Relaxed point defects in Os2AlSi (Fm-3m)

Each is one defect in a periodic cell, named by the atoms that it adds and removes. Nearby atoms may have rearranged, and its site needn't be the most stable one. Unless it was free, the lattice is the bulk crystal's, which may come from another functional.

One interstitial H atom (Al8HOs16Si8), relaxed in r2SCAN with the lattice free:
33
Lattice="0 -5.8905 -5.8876 -5.9373 -5.929 0.0385 -5.9373 5.929 -0.0385" pbc="T T T"
Si -5.936 -8.845 -5.85
Al -5.913 -5.894 -5.873
Si -2.96 -5.883 -5.879
Si -5.921 -2.916 -5.889
Al -2.96 -2.938 -5.897
Al -5.944 0.035 -5.911
Al -2.96 -8.793 -5.825
Si -8.897 -6.056 -5.736
Os -7.381 -7.4 -4.365
Os -4.461 -7.378 -4.373
Os -10.362 -4.428 -4.428
Os -7.433 -4.428 -4.428
Os -4.43 -4.415 -4.405
Os -1.49 -4.415 -4.405
Os -4.476 -1.471 -4.403
Os -7.396 -1.449 -4.411
Si -2.96 -2.917 -2.966
Al -8.897 0.021 -2.96
Si -5.918 0.013 -2.958
Si -5.939 -5.916 -2.919
Al -11.833 -2.94 -2.936
Si -8.897 -2.947 -2.929
Al -5.961 -2.94 -2.936
Al -2.96 0.023 -2.942
Os -4.534 -4.417 -1.468
Os -4.429 -1.476 -1.46
Os -1.491 -1.476 -1.46
Os -7.323 1.512 -1.507
Os -4.45 1.496 -1.486
Os -7.407 -4.433 -1.448
Os -10.36 -1.452 -1.446
Os -7.435 -1.452 -1.446
H -8.897 1.394 -0.91
